Relaxed structures from a DFT study of these cases:
- a Ge dangling bond (backed by three Ge) with added F near the interface of nitrided GeO2 on Ge(001)
- a Ge dangling bond (backed by three Ge) near the interface of nitrided GeO2 on Ge(001)

They can include metastable forms and reference structures, such as a clean host or a free molecule. Learned potentials proposed many of the starting structures, and made any amorphous part.

A periodic cell (FGe125H4N8O56, charge -1), relaxed in r2SCAN:
194
Lattice="11.3532 0 0 0 11.3532 0 0.4159 -0.037 28.0251" pbc="T T T"
O 5.504 0.04 0.147
O 5.665 5.471 0.17
O 0.136 6.196 0.201
Ge 6.946 6.567 0.79
Ge 4.508 10.049 0.787
Ge 1.187 0.951 0.856
Ge 10.653 10.599 0.935
Ge 9.557 3.577 1.048
Ge 4.466 4.408 0.974
Ge 1.508 7.073 1.018
Ge 7.711 1.929 1.196
Ge 5.885 8.46 2.074
Ge 0.169 2.744 2.209
Ge 8.625 5.543 2.232
Ge 0.169 8.693 2.234
Ge 2.944 11.28 2.245
Ge 8.8 0.06 2.304
Ge 5.8 2.852 2.348
Ge 2.952 5.671 2.381
Ge 10.08 7.103 3.537
Ge 7.311 9.883 3.55
Ge 4.385 1.355 3.654
Ge 1.537 4.186 3.675
Ge 4.437 7.152 3.663
Ge 10.152 1.432 3.795
Ge 7.207 4.275 3.782
Ge 1.604 9.918 3.783
Ge 0.111 5.66 5.031
Ge 8.681 8.481 5.031
Ge 5.88 11.305 5.021
Ge 2.974 2.782 5.087
Ge 8.674 2.848 5.121
Ge 5.818 5.729 5.143
Ge 3.034 8.502 5.146
Ge 0.189 -0.002 5.185
Ge 7.281 1.389 6.51
Ge 4.38 4.243 6.497
Ge 10.07 4.263 6.541
Ge 1.579 7.034 6.476
Ge 7.264 7.139 6.533
Ge 4.466 9.934 6.51
Ge 10.1 9.878 6.511
Ge 1.605 1.407 6.586
Ge 5.809 2.814 7.889
F 8.677 2.807 7.935
Ge 2.987 5.652 7.944
Ge 8.675 5.717 7.931
Ge 0.187 8.469 7.905
Ge 3.031 11.318 7.942
Ge 8.685 11.299 7.928
Ge 0.18 2.85 7.954
Ge 5.838 8.52 7.967
Ge 4.416 1.408 9.337
Ge 7.252 4.247 9.292
Ge 10.107 7.104 9.348
Ge 1.607 9.88 9.343
Ge 10.063 1.438 9.355
Ge 1.593 4.238 9.384
Ge 4.412 7.076 9.381
Ge 7.278 9.92 9.369
Ge 5.851 0.01 10.746
Ge 0.174 11.307 10.72
Ge 3.011 2.798 10.779
Ge 8.63 2.892 10.78
Ge 5.855 5.64 10.762
Ge 0.165 5.683 10.763
Ge 3.003 8.491 10.821
Ge 8.694 8.503 10.778
Ge 1.613 1.318 12.158
Ge 7.192 1.479 12.173
Ge 4.434 4.216 12.186
Ge 10.06 4.324 12.183
Ge 1.566 7.052 12.245
Ge 7.277 7.077 12.184
Ge 4.485 9.932 12.2
Ge 10.139 9.896 12.18
Ge 8.671 0.052 13.441
Ge 11.475 2.784 13.42
Ge 3.025 5.587 13.604
Ge 5.903 8.49 13.62
Ge 3.082 11.328 13.648
Ge 5.764 2.807 13.706
Ge 8.693 5.764 13.693
Ge 11.473 8.45 13.688
Ge 10.043 1.454 14.865
Ge 1.516 4.091 14.866
Ge 7.351 10.028 14.92
Ge 7.28 4.242 15.002
Ge 4.457 7.041 14.997
Ge 1.641 9.879 14.992
Ge 4.381 1.37 15.25
Ge 9.994 7.202 15.303
Ge 11.56 0.084 16.153
Ge 0.336 5.685 16.254
Ge 8.727 2.867 16.35
Ge 6.016 5.786 16.407
Ge 2.755 8.123 16.351
Ge 2.524 2.546 16.51
Ge 9.051 9.264 16.515
Ge 5.974 11.279 16.503
O 1.691 6.748 16.597
O 7.218 7.028 16.911
N 1.218 1.328 17.195
H 9.655 3.707 17.219
N 10.454 10.318 17.195
O 4.95 10.198 17.49
Ge 7.245 1.59 17.783
O 11.531 4.763 17.802
N 2.964 3.62 18.009
O 5.403 5.25 17.988
O 5.708 2.455 18.104
O 3.183 8.222 18.061
N 8.071 9.393 18.121
Ge 7.316 7.779 18.507
Ge 4.697 3.777 18.611
Ge 4.545 9.032 18.732
Ge 1.542 0.65 18.842
Ge 11.103 9.621 18.785
O 1.382 10.25 18.821
Ge 1.56 4.455 18.856
O 11.212 7.877 18.864
O 5.737 7.859 19.209
O 3.199 0.968 19.283
N 8.208 1.129 19.335
O 8.384 6.849 19.49
Ge 8.433 10.62 19.496
O 1.895 5.995 19.608
O 8.543 4.026 19.82
O 0.404 0.961 20.13
O 10.034 10.175 20.072
Ge 0.49 6.879 20.166
O 0.999 3.589 20.261
O 4.128 9.714 20.275
O 4.799 3.801 20.365
Ge 3.901 0.029 20.588
Ge 8.454 2.449 20.642
Ge 8.865 5.591 20.565
O 7.203 10.115 20.617
O 5.395 0.876 20.848
O 10.576 5.849 20.831
Ge 11.633 2.329 21.192
Ge 5.387 2.533 21.428
O 1.136 7.881 21.432
O 9.93 2.408 21.612
O 7.1 2.687 21.781
O 2.867 0.113 21.978
O 7.984 5.687 22.084
Ge 7.295 9.996 22.352
O 8.211 8.502 22.549
O 1.216 2.255 22.688
O 4.207 2.58 22.747
Ge 2.793 1.54 22.992
Ge 7.432 7.037 23.049
O 5.701 7.343 22.956
H 5.917 10.041 22.962
O 8.341 11.283 22.973
Ge 1.501 7.445 23.076
O 1.638 5.667 23.247
O 3.052 8.129 23.522
O 11.528 8.271 23.888
Ge 4.475 7.35 24.2
O 2.991 0.869 24.585
O 4.183 5.659 24.574
Ge 8.596 0.036 24.706
Ge 2.516 5.141 24.71
O 7.718 6.848 24.74
O 9.403 1.545 25.086
O 2.612 3.464 25.208
Ge 11.076 9.361 25.176
O 9.4 9.888 25.177
O 0.476 10.953 25.169
H 7.122 4.076 25.323
O 6.96 -0.024 25.401
N 8.095 4.187 25.581
O 10.337 5.865 25.667
O 4.913 8.21 25.666
Ge 2.049 0.018 25.793
O 1.781 6.261 25.821
Ge 8.593 5.885 25.885
O 2.623 9.769 26.146
O 5.046 1.944 26.156
Ge 8.897 2.738 26.301
Ge 3.429 2.568 26.544
Ge 11.607 6.633 26.565
O 11.339 8.375 26.609
Ge 6.357 0.928 26.756
Ge 3.888 8.852 26.959
N 2.251 1.25 27.126
O 10.224 3.378 27.273
N 7.77 1.836 27.402
O 8.33 6.812 27.353
H 10.494 10.32 27.576
O 3.693 3.755 27.805
O 3.104 7.528 27.811

A periodic cell (FGe125H4N8O56, charge +1), relaxed in r2SCAN:
194
Lattice="11.3532 0 0 0 11.3532 0 0.4159 -0.037 28.0251" pbc="T T T"
O 5.488 0.078 0.137
O 5.632 5.492 0.164
O 0.104 6.225 0.186
Ge 4.491 10.076 0.736
Ge 1.17 0.966 0.838
Ge 6.92 6.584 0.766
Ge 10.632 10.62 0.92
Ge 9.528 3.606 1.008
Ge 4.433 4.427 0.959
Ge 1.485 7.091 0.983
Ge 7.685 1.967 1.158
Ge 5.861 8.492 2.032
Ge 0.127 2.761 2.171
Ge 8.602 5.559 2.214
Ge 0.157 8.711 2.208
Ge 2.934 11.288 2.218
Ge 8.78 0.112 2.274
Ge 5.782 2.877 2.33
Ge 2.914 5.693 2.355
Ge 10.055 7.128 3.509
Ge 7.295 9.929 3.492
Ge 4.361 1.378 3.626
Ge 1.488 4.196 3.624
Ge 4.409 7.181 3.611
Ge 10.132 1.456 3.788
Ge 7.192 4.291 3.773
Ge 1.591 9.933 3.756
Ge 2.904 2.788 5.027
Ge 0.098 5.679 5.003
Ge 8.674 8.555 4.967
Ge 5.854 11.314 4.991
Ge 8.654 2.866 5.134
Ge 5.786 5.764 5.087
Ge 3.018 8.517 5.116
Ge 0.177 0.013 5.156
Ge 4.291 4.278 6.385
Ge 7.227 7.234 6.419
Ge 7.248 1.397 6.48
Ge 10.058 4.296 6.52
Ge 1.557 7.056 6.457
Ge 10.077 9.924 6.49
Ge 4.441 9.954 6.493
Ge 1.56 1.43 6.568
Ge 5.689 2.824 7.757
Ge 8.659 5.845 7.802
Ge 3.017 -0.006 7.919
Ge 8.67 -0.009 7.94
Ge 2.961 5.657 7.916
Ge 0.16 8.483 7.879
Ge 5.831 8.547 7.942
Ge 0.134 2.863 7.968
Ge 6.915 4.582 8.934
Ge 4.417 1.418 9.328
Ge 10.099 7.106 9.339
Ge 1.671 9.815 9.305
Ge 10.236 1.263 9.396
Ge 1.587 4.236 9.375
Ge 4.427 7.06 9.351
Ge 7.279 9.926 9.362
F 8.215 3.321 9.537
Ge 5.848 -0.003 10.731
Ge 0.179 5.687 10.748
Ge 3.006 2.79 10.768
Ge 5.841 5.65 10.828
Ge 3.037 8.458 10.827
Ge 8.704 8.51 10.766
Ge 0.298 11.18 10.763
Ge 8.987 2.537 11.097
Ge 1.648 1.303 12.178
Ge 7.158 1.413 12.231
Ge 4.427 4.174 12.204
Ge 10.136 4.354 12.247
Ge 7.322 7.082 12.196
Ge 4.497 9.921 12.208
Ge 10.151 9.865 12.203
Ge 1.577 7.042 12.254
Ge 8.69 0.01 13.489
Ge 11.522 2.76 13.467
Ge 3.04 5.579 13.616
Ge 5.916 8.475 13.628
Ge 5.773 2.802 13.749
Ge 8.7 5.752 13.73
Ge 11.494 8.431 13.713
Ge 3.107 11.311 13.672
Ge 10.062 1.436 14.893
Ge 1.561 4.073 14.9
Ge 7.297 4.229 15.039
Ge 4.47 7.033 15.005
Ge 1.659 9.869 15.014
Ge 7.364 9.988 14.955
Ge 4.401 1.341 15.287
Ge 10.018 7.187 15.331
Ge 11.582 0.069 16.182
Ge 0.359 5.665 16.271
Ge 8.743 2.842 16.378
Ge 6.025 5.787 16.425
Ge 2.778 8.117 16.373
Ge 2.547 2.525 16.549
Ge 9.069 9.248 16.547
Ge 5.996 11.249 16.542
O 1.72 6.731 16.566
O 7.206 7.051 16.904
N 1.233 1.315 17.216
H 9.683 3.686 17.231
N 10.47 10.302 17.208
O 4.953 10.145 17.473
Ge 7.254 1.575 17.819
O 11.55 4.741 17.804
O 5.719 2.47 18.047
N 2.982 3.612 18.027
O 5.404 5.256 17.995
O 3.192 8.199 18.081
N 8.08 9.385 18.134
Ge 7.322 7.771 18.522
Ge 4.717 3.773 18.624
Ge 4.552 9.015 18.759
Ge 11.116 9.606 18.808
O 1.392 10.238 18.82
Ge 1.553 0.637 18.872
Ge 1.573 4.44 18.877
O 11.223 7.863 18.855
O 5.747 7.843 19.23
O 3.217 0.953 19.284
N 8.218 1.121 19.359
O 8.407 6.809 19.447
Ge 8.441 10.609 19.52
O 1.897 5.987 19.611
O 8.548 4.006 19.832
O 10.042 10.161 20.089
O 0.416 0.94 20.156
Ge 0.488 6.868 20.171
O 1.005 3.563 20.263
O 4.139 9.714 20.289
O 4.843 3.796 20.37
Ge 3.921 0.031 20.605
Ge 8.867 5.579 20.568
O 7.189 10.103 20.61
Ge 8.466 2.441 20.674
O 5.414 0.885 20.844
O 10.578 5.833 20.83
Ge 11.642 2.315 21.214
O 1.126 7.89 21.421
Ge 5.409 2.533 21.453
O 9.942 2.394 21.635
O 7.118 2.68 21.815
O 2.886 0.121 21.991
O 7.971 5.691 22.074
Ge 7.274 9.993 22.35
O 8.199 8.505 22.537
O 1.228 2.259 22.703
O 4.221 2.587 22.76
O 5.683 7.346 22.932
Ge 2.806 1.549 23.003
Ge 7.414 7.041 23.035
H 5.896 10.042 22.958
O 8.323 11.286 22.953
Ge 1.487 7.462 23.07
O 1.616 5.685 23.249
O 3.037 8.146 23.517
O 11.51 8.284 23.878
Ge 4.462 7.357 24.178
O 2.994 0.887 24.602
O 4.167 5.671 24.571
Ge 8.578 0.049 24.686
Ge 2.498 5.16 24.707
O 7.684 6.866 24.732
O 9.389 1.558 25.062
O 2.59 3.483 25.208
Ge 11.053 9.38 25.158
O 9.378 9.906 25.171
O 0.454 10.973 25.154
H 7.115 4.091 25.259
O 6.939 -0.004 25.38
N 8.076 4.205 25.557
O 10.317 5.884 25.646
O 4.903 8.225 25.643
Ge 2.025 0.029 25.782
O 1.771 6.279 25.83
Ge 8.573 5.901 25.859
O 2.583 9.775 26.15
O 5.032 1.979 26.152
Ge 8.882 2.757 26.263
Ge 3.408 2.579 26.529
Ge 11.582 6.657 26.54
O 11.316 8.398 26.597
Ge 6.34 0.951 26.729
Ge 3.87 8.863 26.922
N 2.232 1.258 27.12
O 10.204 3.404 27.245
O 8.32 6.81 27.347
N 7.755 1.857 27.374
H 10.457 10.328 27.572
O 3.658 3.745 27.821
O 3.12 7.547 27.821

A periodic cell (FGe125H4N8O56, charge +1), relaxed in r2SCAN:
194
Lattice="11.3532 0 0 0 11.3532 0 0.4159 -0.037 28.0251" pbc="T T T"
O 5.644 5.415 0.148
O 5.496 0.038 0.156
O 0.115 6.188 0.192
Ge 4.492 10.034 0.739
Ge 1.155 0.925 0.829
Ge 6.918 6.518 0.755
Ge 10.619 10.581 0.927
Ge 9.523 3.564 1.026
Ge 4.432 4.378 0.96
Ge 1.487 7.06 0.997
Ge 7.68 1.919 1.173
Ge 5.854 8.413 2.009
Ge 0.123 2.718 2.178
Ge 8.598 5.519 2.227
Ge 0.143 8.673 2.218
Ge 2.915 11.243 2.203
Ge 8.774 0.061 2.298
Ge 5.776 2.833 2.339
Ge 2.928 5.656 2.363
Ge 10.054 7.085 3.527
Ge 7.308 9.801 3.466
Ge 4.344 1.325 3.603
Ge 1.488 4.162 3.621
Ge 4.426 7.133 3.639
Ge 10.121 1.429 3.804
Ge 7.188 4.247 3.781
Ge 1.583 9.896 3.758
Ge 5.813 11.166 4.882
Ge 2.898 2.744 5.022
Ge 0.099 5.645 5.01
Ge 8.668 8.467 5.027
Ge 5.817 5.716 5.125
Ge 3.009 8.473 5.117
Ge 8.632 2.835 5.162
Ge 0.17 11.334 5.157
Ge 7.218 1.198 6.326
Ge 4.285 4.25 6.39
Ge 10.068 4.277 6.54
Ge 1.564 7.024 6.474
Ge 7.25 7.13 6.537
Ge 4.432 9.902 6.496
Ge 10.084 9.894 6.502
Ge 1.558 1.396 6.569
Ge 5.496 2.456 7.514
Ge 2.973 5.635 7.944
Ge 8.812 5.853 7.934
Ge 0.219 8.52 7.889
Ge 3.004 11.314 7.92
Ge 8.654 11.326 7.919
Ge 0.151 2.86 7.953
Ge 5.841 8.53 7.962
F 6.894 3.487 8.284
Ge 1.62 9.898 9.339
Ge 4.376 1.36 9.367
Ge 10.069 1.437 9.358
Ge 1.571 4.247 9.391
Ge 4.407 7.088 9.359
Ge 10.208 7.197 9.383
Ge 7.278 9.931 9.372
Ge 7.611 4.633 9.641
Ge 0.183 11.321 10.723
Ge 5.873 0.018 10.757
Ge 3.013 2.824 10.775
Ge 0.204 5.72 10.794
Ge 3.019 8.51 10.828
Ge 8.718 8.54 10.786
Ge 8.741 2.9 10.876
Ge 5.819 5.726 10.852
Ge 1.628 1.342 12.163
Ge 7.194 1.508 12.183
Ge 4.441 4.211 12.216
Ge 7.319 7.132 12.235
Ge 4.5 9.95 12.214
Ge 10.148 9.929 12.201
Ge 10.142 4.367 12.258
Ge 1.599 7.086 12.276
Ge 8.692 0.094 13.453
Ge 11.532 2.806 13.469
Ge 3.056 5.62 13.63
Ge 3.094 -0.008 13.653
Ge 5.782 2.824 13.74
Ge 8.716 5.784 13.735
Ge 5.926 8.537 13.657
Ge 11.493 8.481 13.707
Ge 10.067 1.483 14.886
Ge 1.564 4.117 14.902
Ge 7.377 10.077 14.938
Ge 7.297 4.26 15.034
Ge 4.488 7.073 15.021
Ge 1.659 9.909 15.011
Ge 4.392 1.379 15.273
Ge 10.013 7.235 15.33
Ge 11.581 0.112 16.177
Ge 0.357 5.708 16.271
Ge 8.744 2.878 16.377
Ge 6.037 5.812 16.434
Ge 2.78 8.158 16.369
Ge 2.548 2.564 16.544
Ge 9.069 9.3 16.534
Ge 5.989 11.295 16.534
O 1.722 6.772 16.557
O 7.241 7.056 16.912
N 1.233 1.355 17.212
H 9.678 3.723 17.235
N 10.474 10.343 17.205
O 4.959 10.166 17.449
Ge 7.253 1.61 17.816
O 11.552 4.781 17.804
N 2.985 3.645 18.026
O 5.414 5.283 18.004
O 5.718 2.497 18.061
O 3.186 8.24 18.079
N 8.082 9.42 18.125
Ge 7.334 7.803 18.518
Ge 4.718 3.804 18.631
Ge 4.558 9.046 18.744
Ge 11.12 9.643 18.802
O 1.396 10.274 18.819
Ge 1.556 0.673 18.865
Ge 1.576 4.472 18.874
O 11.228 7.899 18.855
O 5.75 7.87 19.206
O 3.221 0.983 19.277
N 8.215 1.15 19.357
O 8.407 6.864 19.481
Ge 8.443 10.64 19.515
O 1.904 6.019 19.605
O 8.545 4.036 19.821
O 0.415 0.977 20.147
O 10.045 10.193 20.084
Ge 0.494 6.897 20.165
O 1.018 3.596 20.266
O 4.155 9.743 20.279
O 4.833 3.82 20.379
Ge 3.922 0.057 20.595
Ge 8.874 5.604 20.563
O 7.199 10.12 20.608
Ge 8.464 2.473 20.667
O 5.415 0.908 20.846
O 10.587 5.853 20.817
Ge 11.643 2.348 21.21
O 1.132 7.897 21.432
Ge 5.406 2.555 21.455
O 9.942 2.43 21.628
O 7.117 2.706 21.812
O 2.881 0.139 21.977
O 7.991 5.691 22.079
Ge 7.273 9.993 22.346
O 8.197 8.505 22.54
O 1.227 2.276 22.702
O 4.221 2.595 22.768
O 5.694 7.33 22.942
H 5.889 10.035 22.943
Ge 2.802 1.558 23.001
Ge 7.426 7.037 23.041
O 8.319 11.277 22.972
Ge 1.491 7.44 23.072
O 1.619 5.663 23.249
O 3.041 8.122 23.525
O 11.508 8.241 23.893
Ge 4.467 7.331 24.18
O 2.981 0.872 24.593
O 4.173 5.642 24.563
Ge 8.578 0.012 24.703
Ge 2.504 5.135 24.705
O 7.711 6.848 24.734
O 9.396 1.512 25.094
O 2.593 3.458 25.209
H 7.135 4.056 25.223
Ge 11.051 9.342 25.165
O 9.375 9.865 25.181
O 0.449 10.936 25.15
O 6.941 11.309 25.401
N 8.091 4.167 25.539
O 10.335 5.845 25.65
O 4.904 8.186 25.654
Ge 2.02 0 25.77
O 1.787 6.25 25.838
Ge 8.591 5.861 25.851
O 2.591 9.751 26.139
O 5.02 1.93 26.162
Ge 8.876 2.723 26.276
Ge 3.398 2.543 26.529
Ge 11.596 6.624 26.547
O 11.322 8.364 26.607
Ge 6.335 0.915 26.744
Ge 3.868 8.836 26.922
N 2.215 1.226 27.113
O 10.191 3.376 27.263
O 8.332 6.752 27.349
N 7.74 1.837 27.389
H 10.429 10.284 27.585
O 3.648 3.7 27.83
O 3.117 7.531 27.838

A periodic cell (FGe125H4N8O56, charge +1), relaxed in r2SCAN:
194
Lattice="11.3532 0 0 0 11.3532 0 0.4159 -0.037 28.0251" pbc="T T T"
O 5.516 0.049 0.144
O 5.662 5.462 0.152
O 0.133 6.2 0.187
Ge 4.515 10.052 0.749
Ge 1.188 0.947 0.829
Ge 6.945 6.558 0.756
Ge 4.46 4.401 0.945
Ge 10.65 10.594 0.909
Ge 9.562 3.574 1.022
Ge 1.508 7.066 0.991
Ge 7.712 1.929 1.169
Ge 5.88 8.456 2.051
Ge 0.175 2.74 2.191
Ge 8.628 5.539 2.215
Ge 0.166 8.69 2.215
Ge 2.949 11.275 2.221
Ge 8.799 0.055 2.288
Ge 5.8 2.848 2.333
Ge 2.952 5.668 2.366
Ge 10.076 7.104 3.508
Ge 7.31 9.875 3.518
Ge 4.381 1.352 3.626
Ge 1.537 4.183 3.65
Ge 4.438 7.148 3.634
Ge 10.153 1.428 3.769
Ge 7.21 4.269 3.758
Ge 1.606 9.915 3.752
Ge 0.109 5.66 5.015
Ge 8.682 8.483 5.02
Ge 5.877 11.297 5.002
Ge 2.973 2.778 5.076
Ge 8.679 2.841 5.119
Ge 5.816 5.725 5.132
Ge 3.033 8.5 5.134
Ge 0.192 -0.008 5.173
Ge 7.27 1.379 6.479
Ge 4.375 4.243 6.474
Ge 10.075 4.267 6.519
Ge 1.575 7.036 6.453
Ge 7.263 7.138 6.509
Ge 4.465 9.93 6.489
Ge 10.097 9.88 6.49
Ge 1.603 1.404 6.565
Ge 5.801 2.808 7.883
Ge 2.984 5.653 7.941
Ge 8.676 5.721 7.928
Ge 0.184 8.47 7.905
Ge 3.032 11.314 7.941
Ge 8.68 11.302 7.926
Ge 0.177 2.849 7.952
F 8.662 2.822 7.956
Ge 5.839 8.518 7.967
Ge 4.415 1.405 9.327
Ge 10.055 1.441 9.339
Ge 7.266 4.226 9.263
Ge 10.104 7.105 9.338
Ge 1.609 9.876 9.329
Ge 1.593 4.234 9.371
Ge 4.417 7.067 9.364
Ge 7.279 9.918 9.359
Ge 0.174 11.308 10.724
Ge 5.852 0.009 10.76
Ge 3.012 2.797 10.787
Ge 8.63 2.884 10.805
Ge 5.863 5.628 10.769
Ge 0.16 5.678 10.769
Ge 3.006 8.485 10.825
Ge 8.694 8.504 10.79
Ge 1.613 1.319 12.153
Ge 7.184 1.48 12.184
Ge 4.443 4.206 12.184
Ge 10.052 4.328 12.186
Ge 1.566 7.048 12.234
Ge 7.272 7.073 12.178
Ge 4.482 9.926 12.194
Ge 10.142 9.899 12.178
Ge 11.477 2.788 13.44
Ge 8.675 0.045 13.469
Ge 3.024 5.585 13.616
Ge 5.895 8.486 13.637
Ge 5.76 2.805 13.739
Ge 8.683 5.764 13.711
Ge 11.479 8.448 13.703
Ge 3.082 11.329 13.659
Ge 10.04 1.464 14.876
Ge 1.528 4.089 14.874
Ge 7.338 10.026 14.927
Ge 7.281 4.241 15.019
Ge 4.451 7.034 14.997
Ge 1.646 9.881 14.993
Ge 4.381 1.357 15.263
Ge 9.988 7.205 15.297
Ge 11.565 0.089 16.178
Ge 0.333 5.681 16.275
Ge 8.724 2.863 16.377
Ge 6.015 5.796 16.43
Ge 2.759 8.132 16.384
Ge 2.524 2.543 16.539
Ge 9.048 9.28 16.542
Ge 5.974 11.265 16.54
O 1.655 6.787 16.584
O 7.184 7.073 16.899
N 1.224 1.323 17.209
H 9.659 3.704 17.237
N 10.462 10.316 17.201
O 4.95 10.141 17.467
Ge 7.239 1.589 17.816
O 11.536 4.748 17.803
N 2.966 3.627 18.017
O 5.396 5.268 18.001
O 5.703 2.479 18.051
O 3.19 8.199 18.087
N 8.072 9.4 18.137
Ge 7.316 7.783 18.52
Ge 4.701 3.784 18.621
Ge 4.549 9.02 18.761
Ge 11.103 9.624 18.807
O 1.382 10.25 18.815
Ge 1.547 0.649 18.867
Ge 1.559 4.451 18.877
O 11.21 7.882 18.864
O 5.747 7.855 19.239
O 3.214 0.959 19.268
N 8.206 1.132 19.356
O 8.407 6.81 19.427
Ge 8.428 10.624 19.524
O 1.889 6.001 19.6
O 8.549 4.013 19.82
O 0.41 0.958 20.148
O 10.034 10.183 20.088
Ge 0.486 6.884 20.171
O 1.008 3.578 20.272
O 4.133 9.726 20.287
O 4.822 3.804 20.367
Ge 3.915 0.045 20.596
Ge 8.867 5.587 20.555
O 7.185 10.114 20.62
Ge 8.46 2.453 20.668
O 5.408 0.897 20.838
O 10.577 5.844 20.824
Ge 11.637 2.327 21.216
Ge 5.4 2.544 21.448
O 1.137 7.89 21.426
O 9.936 2.405 21.632
O 7.11 2.694 21.807
O 2.871 0.138 21.974
O 7.97 5.69 22.059
Ge 7.284 9.991 22.359
O 8.209 8.501 22.53
O 1.221 2.264 22.707
O 4.216 2.594 22.758
O 5.698 7.346 22.936
Ge 2.801 1.556 23.002
Ge 7.427 7.037 23.032
H 5.909 10.039 22.974
O 8.339 11.279 22.962
Ge 1.502 7.447 23.07
O 1.635 5.67 23.242
O 3.049 8.134 23.521
O 11.521 8.257 23.884
Ge 4.475 7.346 24.181
O 3.006 0.871 24.589
O 4.186 5.656 24.561
Ge 8.6 0.031 24.695
Ge 2.518 5.142 24.698
O 7.714 6.847 24.723
O 9.415 1.536 25.076
O 0.475 10.949 25.148
O 2.613 3.462 25.193
Ge 11.072 9.357 25.162
O 9.397 9.884 25.172
H 7.141 4.068 25.264
O 6.963 -0.026 25.39
N 8.103 4.183 25.558
O 10.344 5.859 25.649
O 4.919 8.205 25.65
Ge 2.044 0.012 25.776
O 1.796 6.256 25.827
Ge 8.6 5.881 25.854
O 5.051 1.951 26.155
O 2.61 9.764 26.151
Ge 8.905 2.737 26.275
Ge 3.426 2.562 26.521
Ge 11.609 6.634 26.542
O 11.34 8.375 26.6
Ge 6.361 0.929 26.738
Ge 3.891 8.849 26.93
N 2.248 1.244 27.111
O 10.228 3.38 27.257
O 8.339 6.797 27.336
N 7.774 1.842 27.384
H 10.477 10.312 27.557
O 3.68 3.738 27.802
O 3.129 7.536 27.823
